Relaxed structures from a DFT study of an O vacancy near the interface of amorphous HfO2 on amorphous SiO2

They can include metastable forms and reference structures, such as a clean host or a free molecule. Learned potentials proposed many of the starting structures, and made any amorphous part.

A reaction's end (HHf40O149Si35, charge +1), relaxed in r2SCAN:
225
Lattice="11 0 0 0 11 0 0 0 24.3671" pbc="T T T"
O 7.047 3.697 0.091
Hf 8.059 7.364 0.131
Si 8.006 2.38 0.192
Hf 3.321 10.755 0.24
O 0.815 8.686 0.511
O 1.212 3.276 0.567
O 7.051 1.26 0.949
Hf 4.359 7.597 0.901
O 9.33 2.817 1.075
Hf 10.629 4.637 1.141
O 6.272 8.021 1.226
O 1.625 0.251 1.292
Hf 10.826 10.318 1.289
O 9.079 8.718 1.389
O 8.741 5.842 1.48
Hf 7.295 10.095 1.468
O 4.005 0.88 1.879
O 3.433 9.263 1.893
O 9.079 0.149 1.961
Hf 2.253 2.107 2.063
O 0.671 5.899 2.292
O 4.223 3.365 2.513
O 3.476 6.697 2.482
Hf 5.694 1.948 2.716
O 5.864 10.788 2.928
O 0.242 1.54 2.957
O 7.414 3.014 2.98
O 0.238 9.118 2.975
Hf 9.293 1.898 3.074
O 9.848 4.143 3.229
Hf 7.919 4.977 3.178
Hf 1.684 7.644 3.224
O 7.587 9.127 3.283
O 1.657 3.544 3.411
Hf 9.383 8.27 3.404
Hf 3.747 10.458 3.506
O 5.992 5.49 3.625
Hf 4.008 5.055 3.659
O 2.602 1.032 3.937
O 8.219 0.59 4.332
Hf 0.417 5.011 4.323
O 8.372 6.656 4.324
O 10.952 7.116 4.434
O 2.779 8.772 4.493
O 2.222 6.002 4.608
O 5.412 1.701 4.667
Hf 6.722 10.085 4.814
Hf 1.168 2.018 4.975
O 10.037 2.325 5.172
O 4.737 10.174 5.212
O 3.921 3.893 5.346
O 9.31 9.094 5.314
O 7.64 4.408 5.438
O 6.198 8.175 5.452
O 0.355 0.171 5.625
O 4.504 6.304 5.577
Hf 6.561 6.217 5.665
O 1.291 3.891 5.828
Hf 9.284 0.345 6.012
O 10.197 5.298 6.027
Hf 4.17 8.377 6.135
Hf 9.85 7.3 6.235
Hf 4.477 2.204 6.36
Hf 9.085 3.627 6.531
O 2.461 1.629 6.638
Hf 2.783 5.183 6.576
O 7.381 10.589 6.678
O 8.387 1.823 7.067
O 8.058 6.749 7.067
O 0.476 8.105 7.143
Hf 0.941 10.133 7.183
O 2.859 9.69 7.293
O 3.201 7.024 7.492
O 4.889 0.54 7.552
O 5.927 2.82 7.7
O 9.95 10.457 7.762
O 3.415 3.693 7.932
O 5.125 8.764 7.93
O 1.256 5.533 8
Hf 6.85 0.899 8.105
O 0.09 2.98 8.085
O 5.801 5.727 8.096
Hf 1.902 2.243 8.534
O 8.847 4.2 8.469
O 1.206 0.36 8.783
Hf 1.657 7.425 8.792
Hf 7.759 5.961 8.942
Hf 4.022 10.327 8.948
Hf 10.868 4.631 9.225
O 9.771 6.471 9.248
Hf 5.018 3.946 9.299
Hf 4.881 7.332 9.311
O 8.433 1.077 9.57
O 0.407 8.929 9.644
O 6.114 10.501 9.621
O 3.162 8.483 9.654
Hf 10.18 10.736 9.744
O 6.919 7.535 9.824
O 3.788 5.735 9.934
O 6.863 4.468 10.137
H 6.072 1.039 10.281
O 6.028 2.036 10.25
O 1.411 3.565 10.331
Hf 8.096 2.866 10.519
O 1.062 6.271 10.486
O 9.06 9.261 10.644
O 9.851 3.799 10.907
Hf 10.377 7.622 10.907
Hf 7.062 9.311 11.003
O 10.765 1.015 11.066
O 4.026 3.664 11.158
O 5.087 8.371 11.241
O 3.828 10.633 11.194
Hf 4.032 1.703 11.539
Hf 2.571 5.09 11.491
Hf 0.217 2.677 11.937
O 8.91 6.642 11.908
O 7.313 10.877 12.137
Si 4.133 9.34 12.152
O 2.231 1.857 12.389
O 7.921 2.394 12.389
O 0.33 7.841 12.589
O 5.434 1.568 12.897
Si 7.01 1.196 13.02
O 1.024 4.369 13.014
O 3.434 5.974 13.029
O 7.216 8.221 12.979
O 2.868 8.761 12.967
Si 8.348 7.064 13.341
O 5.168 9.77 13.36
O 0.196 1.936 13.809
Si 1.706 1.42 13.911
O 1.83 10.852 14.032
Si 0.022 7.604 14.147
Si 6.111 8.712 14.139
O 7.664 5.875 14.183
O 9.618 4.184 14.251
O 9.417 7.815 14.307
Si 4.285 6.079 14.393
O 5.314 7.353 14.417
Si 2.26 9.357 14.366
Si 0.211 4.581 14.46
O 7.441 0.936 14.554
O 5.029 4.643 14.59
O 0.387 6.155 14.71
O 2.717 2.154 14.908
O 0.952 8.634 14.954
Si 8.369 4.761 15.141
O 7 9.426 15.282
O 3.381 9.339 15.526
O 7.187 3.795 15.716
Si 7.651 10.881 15.738
O 0.67 3.886 15.837
O 3.448 6.313 15.777
Si 5.572 3.914 15.943
O 4.909 2.456 16.224
O 9.202 10.916 16.234
Si 3.365 2.006 16.386
O 9.1 5.434 16.411
O 3.08 0.521 16.92
O 0.302 1.441 16.853
Si 3.363 9.948 17.026
O 6.837 0.317 17.056
Si 0.882 2.956 17.137
O 5.057 4.815 17.209
Si 4.201 6.206 17.22
Si 9.998 0.658 17.448
O 2.487 2.942 17.376
O 5.324 7.349 17.449
O 4.789 9.842 17.689
Si 8.932 5.713 17.985
O 2.382 9.076 17.962
O 9.143 1.808 18.242
O 7.631 6.567 18.236
Si 6.178 10.393 18.187
O 3.11 6.484 18.382
O 0.156 3.471 18.492
O 10.212 6.538 18.502
O 7.032 9.059 18.533
Si 6.452 7.545 18.594
O 10.364 10.566 18.59
O 8.707 4.337 18.791
Si 9.682 3.098 19.078
Si 2.603 7.89 19.055
O 5.973 0.269 19.507
O 1.209 7.624 19.756
Si 10.672 7.228 19.88
O 5.91 7.153 20.073
Si 9.891 10.195 20.099
O 3.641 8.396 20.212
O 9.853 8.587 20.229
O 8.425 10.777 20.445
Si 7.017 0.519 20.694
O 9.679 2.852 20.693
O 7.2 2.107 20.816
O 10.478 6.159 21.093
Si 4.726 7.569 21.094
O 10.935 10.88 21.143
Si 8.363 2.854 21.644
O 3.949 6.285 21.703
O 7.833 4.329 22.026
O 6.331 10.979 22.045
O 5.414 8.496 22.26
Si 0.453 0.325 22.597
O 1.013 1.865 22.588
Si 10.686 6.582 22.644
O 1.066 7.497 22.582
O 5.217 4.226 22.671
O 2.61 4.112 22.781
Si 3.891 5.145 22.869
O 1.759 10.282 22.939
Si 6.14 9.733 23.018
O 8.548 2.043 23.056
O 9.451 7.458 23.146
Si 6.702 4.632 23.156
Si 1.979 2.806 23.511
Si 1.627 8.668 23.506
O 6.786 6.166 23.57
O 10.805 5.344 23.695
O 10.457 0.013 23.803
O 7.522 9.35 23.787
O 3.214 8.617 23.85
O 3.095 1.799 24.137
O 3.945 5.922 24.282
O 5.28 10.259 24.311

A reaction's end (HHf40O149Si35, charge +1), relaxed in r2SCAN:
225
Lattice="11 0 0 0 11 0 0 0 24.3671" pbc="T T T"
O 7.035 3.696 0.084
Hf 8.047 7.367 0.141
Si 7.993 2.38 0.188
Hf 3.319 10.763 0.232
O 1.204 3.279 0.57
O 0.815 8.716 0.575
O 7.029 1.263 0.943
Hf 4.345 7.604 0.905
O 9.31 2.81 1.085
Hf 10.608 4.625 1.147
O 6.257 8.024 1.24
O 1.637 0.266 1.295
O 9.044 8.717 1.417
Hf 10.822 10.378 1.361
O 8.728 5.828 1.472
Hf 7.264 10.086 1.484
O 3.994 0.896 1.875
O 3.442 9.282 1.886
O 9.029 0.145 1.99
Hf 2.242 2.115 2.059
O 0.654 5.889 2.297
O 4.181 3.38 2.522
O 3.445 6.706 2.477
Hf 5.665 1.958 2.695
O 0.182 1.454 2.943
O 5.832 10.796 2.938
O 7.381 3.023 2.976
O 0.208 9.14 3.014
Hf 9.245 1.89 3.098
O 9.819 4.139 3.236
Hf 7.903 4.98 3.17
Hf 1.632 7.638 3.208
O 7.548 9.155 3.32
O 1.56 3.5 3.407
Hf 9.339 8.301 3.429
Hf 3.729 10.467 3.503
O 5.977 5.515 3.606
Hf 4.005 5.086 3.661
O 2.564 1.028 3.925
Hf 0.392 4.998 4.333
O 8.34 6.67 4.316
O 8.178 0.604 4.37
O 10.921 7.112 4.426
O 2.766 8.758 4.471
O 5.388 1.694 4.644
O 2.2 5.989 4.609
Hf 6.668 10.128 4.854
Hf 1.119 1.988 4.967
O 9.99 2.329 5.179
O 4.676 10.204 5.246
O 3.896 3.886 5.333
O 9.275 9.097 5.348
O 7.614 4.424 5.428
O 6.144 8.197 5.449
Hf 6.557 6.242 5.65
O 4.495 6.289 5.566
O 0.296 0.171 5.672
O 1.28 3.873 5.829
O 10.176 5.291 6.034
Hf 9.212 0.358 6.078
Hf 4.117 8.363 6.105
Hf 9.843 7.303 6.233
Hf 4.46 2.206 6.331
Hf 9.043 3.626 6.538
O 2.425 1.63 6.608
Hf 2.768 5.154 6.574
O 7.285 10.665 6.718
O 8.045 6.786 7.053
O 0.472 8.076 7.138
O 8.38 1.837 7.162
Hf 0.881 10.113 7.217
O 2.815 9.685 7.315
O 3.166 7.012 7.456
O 4.809 0.62 7.646
O 5.932 2.881 7.601
O 9.882 10.403 7.785
O 5.088 8.742 7.913
O 0.026 2.998 8.022
O 3.425 3.646 7.955
O 1.256 5.495 8.011
O 5.823 5.757 8.092
Hf 6.784 0.973 8.247
Hf 1.8 2.276 8.46
O 8.83 4.244 8.467
O 1.089 0.418 8.76
Hf 1.659 7.402 8.783
Hf 7.793 6.021 8.936
Hf 4.073 10.246 8.921
Hf 5.117 3.999 9.243
Hf 10.828 4.636 9.225
O 9.799 6.5 9.23
Hf 4.904 7.324 9.339
O 8.432 1.106 9.65
H 3.349 1.363 9.568
O 0.423 8.936 9.615
O 6.13 10.416 9.568
O 3.169 8.45 9.661
O 6.938 7.571 9.822
Hf 10.144 10.76 9.76
O 3.804 5.752 9.929
O 5.921 2.163 10.074
O 6.892 4.587 10.174
O 1.403 3.529 10.259
O 1.061 6.242 10.481
Hf 8.013 2.895 10.57
O 9.073 9.266 10.671
O 9.85 3.715 10.884
Hf 10.406 7.646 10.905
O 3.993 3.618 11.018
Hf 7.068 9.343 10.995
O 10.832 0.929 11.128
O 5.11 8.356 11.248
O 3.894 10.629 11.176
Hf 4.275 1.688 11.461
Hf 2.586 5.059 11.46
Hf 0.29 2.634 11.89
O 8.953 6.638 11.897
O 7.31 10.904 12.15
Si 4.164 9.335 12.151
O 2.393 1.878 12.314
O 7.874 2.438 12.435
O 0.372 7.862 12.57
O 5.458 1.602 12.978
O 1.041 4.368 12.966
O 3.48 5.918 12.993
O 7.25 8.221 12.974
O 2.906 8.735 12.957
Si 7.033 1.196 13.068
Si 8.385 7.065 13.329
O 5.198 9.764 13.359
Si 1.864 1.443 13.829
O 0.338 1.929 13.761
O 1.987 10.874 13.996
Si 0.064 7.615 14.128
Si 6.139 8.695 14.132
O 9.653 4.179 14.244
O 7.704 5.875 14.173
O 9.458 7.816 14.291
Si 0.248 4.579 14.427
Si 4.317 6.051 14.367
O 5.337 7.333 14.387
Si 2.314 9.361 14.353
O 7.492 0.917 14.584
O 5.072 4.626 14.585
O 0.436 6.157 14.671
O 2.817 2.197 14.868
O 0.978 8.671 14.922
Si 8.41 4.767 15.138
O 7.019 9.403 15.287
O 3.417 9.298 15.53
O 7.227 3.807 15.726
O 3.467 6.296 15.741
O 0.709 3.881 15.805
Si 7.676 10.849 15.763
Si 5.61 3.916 15.952
O 4.957 2.458 16.255
O 9.222 10.879 16.27
Si 3.406 2.01 16.364
O 9.143 5.448 16.403
O 0.311 1.437 16.844
O 3.098 0.515 16.858
Si 3.373 9.944 17.015
O 6.846 0.295 17.066
Si 0.9 2.95 17.111
O 5.076 4.83 17.201
Si 4.204 6.211 17.195
O 2.506 2.927 17.355
O 5.318 7.362 17.437
Si 10.021 0.653 17.463
O 4.78 9.852 17.718
O 2.374 9.087 17.949
Si 8.941 5.723 17.976
O 9.158 1.807 18.242
O 7.623 6.56 18.2
Si 6.178 10.387 18.204
O 3.098 6.492 18.344
O 0.167 3.477 18.463
O 10.205 6.556 18.515
O 7.027 9.05 18.548
Si 6.447 7.535 18.586
O 10.399 10.582 18.622
O 8.718 4.341 18.773
Si 2.602 7.894 19.035
Si 9.697 3.105 19.065
O 5.976 0.274 19.517
O 1.218 7.625 19.757
Si 10.679 7.236 19.892
O 5.907 7.131 20.063
Si 9.898 10.204 20.12
O 3.651 8.393 20.184
O 9.864 8.595 20.247
O 8.425 10.78 20.441
Si 7.023 0.529 20.7
O 9.686 2.872 20.684
O 7.209 2.117 20.813
O 10.489 6.166 21.105
Si 4.725 7.569 21.081
O 10.915 10.886 21.188
Si 8.371 2.869 21.639
O 3.94 6.296 21.701
O 7.831 4.341 22.024
O 6.343 10.991 22.055
O 5.41 8.509 22.239
Si 0.432 0.337 22.639
O 0.996 1.875 22.604
O 1.044 7.512 22.627
O 5.21 4.236 22.663
Si 10.675 6.582 22.66
O 2.6 4.123 22.78
Si 3.884 5.155 22.867
Si 6.139 9.736 23.013
O 1.738 10.292 22.974
O 8.552 2.056 23.053
Si 6.694 4.639 23.152
O 9.436 7.455 23.155
Si 1.973 2.816 23.512
O 6.773 6.171 23.576
Si 1.603 8.681 23.553
O 10.79 5.338 23.704
O 7.511 9.344 23.793
O 10.448 0.034 23.858
O 3.2 8.622 23.858
O 3.094 1.81 24.128
O 3.938 5.928 24.281
O 5.274 10.26 24.306

A reaction's end (HHf40O149Si35, charge +1), relaxed in r2SCAN:
225
Lattice="11 0 0 0 11 0 0 0 24.3671" pbc="T T T"
O 7.053 3.696 0.084
Hf 8.078 7.361 0.147
Si 8.01 2.379 0.187
Hf 3.365 10.77 0.209
O 1.232 3.273 0.56
O 0.867 8.735 0.604
O 7.052 1.268 0.946
Hf 4.383 7.611 0.868
O 9.335 2.804 1.072
Hf 10.629 4.612 1.139
O 6.295 8.027 1.218
O 1.704 0.269 1.288
O 9.087 8.714 1.407
Hf 10.872 10.421 1.394
O 8.745 5.834 1.494
Hf 7.297 10.089 1.464
O 4.056 0.905 1.854
O 3.511 9.294 1.851
O 9.044 0.143 1.991
Hf 2.299 2.117 2.045
O 0.674 5.882 2.276
O 3.487 6.711 2.439
O 4.214 3.388 2.52
Hf 5.708 1.967 2.703
O 0.199 1.401 2.903
O 5.902 10.808 2.937
O 7.419 3.036 2.987
O 0.241 9.155 3.02
Hf 9.277 1.892 3.086
O 9.848 4.121 3.232
Hf 7.935 5.004 3.211
Hf 1.675 7.646 3.177
O 7.577 9.108 3.292
O 1.568 3.474 3.393
Hf 9.389 8.292 3.409
Hf 3.787 10.462 3.477
Hf 4.055 5.112 3.644
O 6.019 5.526 3.643
O 2.613 1.029 3.905
Hf 0.419 4.999 4.307
O 8.226 0.594 4.373
O 8.434 6.665 4.35
O 10.983 7.123 4.417
O 2.833 8.75 4.409
O 2.229 5.989 4.56
O 5.425 1.717 4.656
Hf 6.758 10.065 4.832
Hf 1.189 2.001 4.969
O 10.051 2.303 5.178
O 4.774 10.16 5.184
O 3.94 3.921 5.326
O 9.314 9.126 5.34
O 7.635 4.416 5.465
O 4.479 6.324 5.537
O 6.229 8.161 5.497
O 0.39 0.159 5.675
O 1.302 3.893 5.807
Hf 6.549 6.209 5.768
Hf 9.309 0.349 6.038
O 10.204 5.281 6.013
Hf 4.175 8.369 6.087
Hf 9.872 7.294 6.203
Hf 4.499 2.241 6.33
Hf 9.082 3.615 6.53
Hf 2.782 5.196 6.538
O 2.498 1.689 6.583
O 7.42 10.557 6.723
O 8.36 1.822 7.07
O 8.124 6.786 7.074
O 2.862 9.616 7.126
O 0.446 8.167 7.164
Hf 0.999 10.175 7.259
O 4.84 0.55 7.528
O 3.203 7.001 7.509
O 5.907 2.798 7.745
O 3.42 3.731 7.915
O 5.867 5.85 7.912
O 5.075 8.807 7.926
O 10.088 10.697 7.885
O 1.226 5.541 7.968
Hf 6.805 0.872 8.101
O 0.147 2.929 8.109
Hf 1.998 2.276 8.538
O 8.85 4.193 8.468
O 1.889 0.282 8.781
Hf 1.599 7.419 8.773
Hf 7.735 5.984 8.922
Hf 3.891 10.345 8.873
Hf 10.876 4.61 9.212
Hf 4.831 7.32 9.234
O 9.762 6.446 9.27
Hf 4.912 3.827 9.389
O 8.365 1.091 9.601
O 3.09 8.486 9.604
O 6.066 10.547 9.642
O 0.317 8.972 9.661
O 6.857 7.527 9.822
O 3.805 5.683 9.931
Hf 9.958 10.694 9.85
O 6.8 4.493 10.083
H 6.038 1.058 10.286
O 6.004 2.061 10.342
O 1.443 3.585 10.332
Hf 8.047 2.92 10.489
O 1.05 6.281 10.476
O 8.925 9.165 10.68
O 10.931 0.969 10.888
O 9.858 3.748 10.876
Hf 10.343 7.599 10.917
Hf 6.923 9.302 11.034
O 4.987 8.347 11.194
O 3.792 10.666 11.166
O 4.024 3.697 11.338
Hf 2.561 5.114 11.52
Hf 4.06 1.72 11.618
Hf 0.238 2.635 11.872
O 8.917 6.587 11.947
Si 4.071 9.354 12.104
O 7.382 10.876 12.126
O 2.217 1.797 12.407
O 7.949 2.407 12.36
O 0.309 7.857 12.591
O 5.481 1.545 12.948
Si 7.069 1.194 13.008
O 0.986 4.33 12.977
O 7.182 8.18 12.973
O 2.826 8.812 12.96
O 3.363 6.025 13.074
O 5.187 9.756 13.256
Si 8.332 7.047 13.359
O 0.134 1.927 13.747
Si 1.633 1.384 13.909
Si 0.001 7.58 14.144
Si 6.086 8.714 14.117
O 1.644 10.814 14.065
O 9.561 4.157 14.244
O 7.636 5.885 14.228
O 9.399 7.822 14.313
Si 0.158 4.537 14.419
Si 4.238 6.106 14.424
O 5.26 7.385 14.437
Si 2.206 9.358 14.373
O 7.536 0.943 14.535
O 4.987 4.671 14.602
O 0.335 6.109 14.662
O 2.661 2.081 14.914
O 0.967 8.546 14.986
Si 8.341 4.749 15.16
O 6.973 9.45 15.244
O 3.362 9.414 15.495
O 7.147 3.793 15.724
Si 7.665 10.881 15.723
O 0.636 3.848 15.792
O 3.419 6.332 15.818
Si 5.533 3.92 15.944
O 4.862 2.461 16.2
O 9.202 10.866 16.267
Si 3.326 1.999 16.391
O 9.1 5.395 16.428
O 0.281 1.43 16.847
O 6.83 0.336 17.022
O 3.062 0.534 16.987
Si 3.359 9.96 17.022
Si 0.847 2.953 17.114
O 5.029 4.806 17.224
Si 4.186 6.203 17.251
O 2.451 2.962 17.356
Si 9.992 0.642 17.465
O 5.315 7.342 17.465
O 4.803 9.84 17.64
O 2.4 9.058 17.948
Si 8.93 5.705 17.997
O 9.122 1.798 18.234
O 7.638 6.582 18.218
Si 6.18 10.406 18.155
O 3.106 6.476 18.424
O 0.118 3.479 18.463
O 10.214 6.522 18.522
O 7.038 9.073 18.502
Si 6.46 7.558 18.587
O 10.387 10.583 18.627
O 8.678 4.335 18.809
Si 9.656 3.091 19.071
Si 2.608 7.897 19.07
O 5.968 0.28 19.476
O 1.206 7.66 19.767
Si 10.675 7.232 19.891
O 5.934 7.181 20.074
Si 9.883 10.193 20.124
O 3.655 8.412 20.214
O 9.839 8.583 20.232
O 8.41 10.775 20.429
Si 7.004 0.519 20.674
O 9.671 2.836 20.683
O 7.188 2.106 20.815
O 10.51 6.166 21.109
Si 4.739 7.576 21.093
O 10.894 10.866 21.206
Si 8.358 2.848 21.64
O 3.959 6.283 21.675
O 7.839 4.327 22.021
O 6.317 10.96 22.016
O 5.426 8.48 22.278
Si 0.442 0.333 22.643
O 1.013 1.869 22.591
O 1.062 7.511 22.65
O 5.226 4.232 22.662
Si 10.694 6.582 22.664
O 2.613 4.12 22.76
Si 3.898 5.15 22.849
O 8.548 2.035 23.05
Si 6.17 9.724 23.009
O 1.749 10.292 22.966
O 9.455 7.459 23.149
Si 6.71 4.636 23.154
Si 1.993 2.812 23.496
O 6.799 6.167 23.578
Si 1.624 8.689 23.564
O 10.796 5.331 23.7
O 3.227 8.636 23.835
O 7.552 9.35 23.774
O 10.48 0.049 23.883
O 3.126 1.815 24.107
O 3.949 5.934 24.256
O 5.323 10.262 24.307

A reaction's end (HHf40O149Si35, charge +1), relaxed in HSE06:
225
Lattice="11 0 0 0 11 0 0 0 24.3671" pbc="T T T"
O 7.021 3.685 0.08
Hf 8.037 7.366 0.134
Si 7.987 2.379 0.188
Hf 3.309 10.762 0.24
O 0.794 8.711 0.53
O 1.186 3.28 0.566
O 7.034 1.261 0.95
Hf 4.337 7.603 0.902
O 9.301 2.818 1.08
Hf 10.598 4.639 1.139
O 6.247 8.03 1.229
O 1.617 0.256 1.3
Hf 10.814 10.347 1.317
O 9.029 8.716 1.413
O 8.726 5.826 1.468
Hf 7.266 10.089 1.486
O 3.981 0.898 1.882
O 3.446 9.287 1.88
O 9.047 0.143 1.979
Hf 2.224 2.11 2.062
O 0.649 5.889 2.302
O 4.189 3.384 2.528
O 3.44 6.706 2.477
Hf 5.658 1.959 2.7
O 5.829 10.802 2.936
O 0.192 1.494 2.96
O 7.382 3.017 2.976
O 0.209 9.119 2.982
Hf 9.251 1.89 3.088
O 9.82 4.141 3.227
Hf 7.902 4.971 3.167
Hf 1.636 7.63 3.222
O 7.552 9.171 3.32
O 1.581 3.514 3.41
Hf 9.34 8.31 3.43
Hf 3.721 10.47 3.503
O 5.979 5.519 3.599
Hf 4.003 5.084 3.664
O 2.557 1.03 3.926
Hf 0.394 5 4.323
O 8.333 6.679 4.298
O 8.191 0.605 4.366
O 10.921 7.115 4.426
O 2.766 8.763 4.468
O 5.378 1.693 4.647
O 2.201 5.994 4.612
Hf 6.666 10.143 4.849
Hf 1.117 1.998 4.966
O 9.986 2.338 5.182
O 4.673 10.202 5.237
O 3.902 3.899 5.343
O 9.286 9.09 5.347
O 7.618 4.438 5.408
O 6.145 8.215 5.45
O 4.504 6.301 5.562
Hf 6.567 6.265 5.616
O 0.292 0.188 5.681
O 1.279 3.882 5.824
O 10.175 5.295 6.017
Hf 9.209 0.377 6.083
Hf 4.119 8.369 6.109
Hf 9.846 7.302 6.231
Hf 4.456 2.213 6.337
Hf 9.039 3.641 6.529
O 2.426 1.642 6.612
Hf 2.765 5.158 6.576
O 7.289 10.686 6.708
O 8.045 6.772 7.045
O 0.466 8.086 7.14
O 8.376 1.855 7.163
Hf 0.878 10.123 7.218
O 2.81 9.681 7.321
O 3.169 7.01 7.456
O 5.924 2.881 7.61
O 4.808 0.625 7.651
O 9.888 10.419 7.785
O 5.082 8.741 7.917
O 0.04 3.01 8.034
O 3.425 3.652 7.961
O 1.254 5.508 8.009
O 5.817 5.756 8.129
Hf 6.78 0.981 8.25
Hf 1.805 2.284 8.465
O 8.845 4.265 8.454
O 1.092 0.424 8.759
Hf 1.661 7.412 8.777
Hf 7.79 6.019 8.937
Hf 4.076 10.243 8.921
Hf 10.832 4.647 9.232
O 9.797 6.505 9.242
Hf 5.119 4.002 9.255
Hf 4.905 7.324 9.345
O 8.429 1.107 9.646
H 3.355 1.369 9.578
O 0.423 8.941 9.615
O 6.13 10.418 9.562
O 3.173 8.452 9.661
O 6.935 7.573 9.821
Hf 10.151 10.768 9.761
O 3.812 5.754 9.95
O 5.921 2.167 10.082
O 6.908 4.575 10.171
O 1.407 3.542 10.271
O 1.065 6.251 10.475
Hf 8.016 2.886 10.581
O 9.079 9.274 10.667
O 9.853 3.709 10.879
Hf 10.408 7.653 10.906
O 3.991 3.618 11.028
Hf 7.071 9.343 10.988
O 10.83 0.94 11.127
O 5.112 8.37 11.249
O 3.903 10.635 11.181
Hf 4.278 1.692 11.476
Hf 2.591 5.068 11.468
Hf 0.296 2.64 11.893
O 8.952 6.645 11.889
O 7.307 10.897 12.149
Si 4.168 9.343 12.156
O 2.393 1.875 12.333
O 7.884 2.423 12.44
O 0.373 7.84 12.575
O 5.47 1.6 12.982
O 1.033 4.37 12.975
O 3.484 5.916 13.008
O 7.25 8.215 12.967
O 2.904 8.757 12.958
Si 7.04 1.185 13.069
Si 8.384 7.06 13.32
O 5.2 9.758 13.367
Si 1.85 1.439 13.84
O 0.335 1.949 13.767
O 1.926 10.869 13.993
Si 0.06 7.6 14.129
Si 6.148 8.69 14.127
O 7.706 5.865 14.153
O 9.65 4.176 14.271
O 9.456 7.805 14.284
Si 0.244 4.57 14.44
Si 4.325 6.053 14.377
O 5.346 7.332 14.389
Si 2.292 9.368 14.351
O 7.505 0.904 14.58
O 5.072 4.627 14.597
O 0.427 6.147 14.682
O 2.814 2.158 14.888
O 0.973 8.654 14.921
Si 8.401 4.775 15.142
O 7.037 9.395 15.274
O 3.389 9.33 15.53
O 7.223 3.814 15.729
O 0.71 3.88 15.818
O 3.488 6.303 15.755
Si 7.691 10.837 15.755
Si 5.609 3.913 15.958
O 4.955 2.457 16.257
O 9.235 10.877 16.262
Si 3.409 2.004 16.383
O 9.106 5.487 16.402
O 0.319 1.436 16.842
O 3.114 0.52 16.911
Si 3.373 9.947 17.024
O 6.858 0.271 17.055
Si 0.906 2.946 17.119
O 5.074 4.815 17.21
Si 4.222 6.204 17.206
O 2.509 2.929 17.361
Si 10.032 0.65 17.455
O 5.351 7.332 17.453
O 4.794 9.823 17.692
Si 8.948 5.722 17.983
O 2.385 9.085 17.962
O 9.171 1.798 18.238
Si 6.183 10.37 18.191
O 3.117 6.495 18.349
O 7.646 6.555 18.28
O 0.179 3.457 18.478
O 10.223 6.542 18.511
Si 6.458 7.526 18.614
O 7.028 9.04 18.559
O 10.41 10.578 18.608
O 8.735 4.325 18.749
Si 2.611 7.889 19.041
Si 9.704 3.093 19.064
O 5.982 0.269 19.494
O 1.226 7.606 19.75
Si 10.687 7.231 19.885
O 5.903 7.137 20.085
Si 9.908 10.202 20.104
O 3.646 8.387 20.199
O 9.883 8.596 20.229
O 8.435 10.773 20.422
Si 7.027 0.509 20.68
O 9.67 2.868 20.682
O 7.204 2.094 20.813
O 10.482 6.173 21.101
Si 4.716 7.562 21.095
O 10.925 10.889 21.167
Si 8.356 2.856 21.636
O 3.933 6.285 21.702
O 7.809 4.324 22.017
O 6.344 10.954 22.021
O 5.395 8.491 22.262
Si 0.444 0.339 22.616
O 1.008 1.874 22.591
O 1.036 7.523 22.6
O 5.199 4.231 22.667
Si 10.669 6.594 22.653
O 2.598 4.118 22.79
Si 3.878 5.15 22.87
Si 6.128 9.729 23.009
O 1.745 10.294 22.956
O 8.54 2.056 23.055
O 9.426 7.457 23.149
Si 6.684 4.627 23.151
Si 1.964 2.815 23.517
Si 1.601 8.686 23.525
O 6.776 6.154 23.579
O 10.793 5.361 23.703
O 10.456 0.035 23.826
O 7.495 9.344 23.796
O 3.186 8.625 23.863
O 3.071 1.812 24.154
O 3.934 5.93 24.277
O 5.258 10.278 24.282
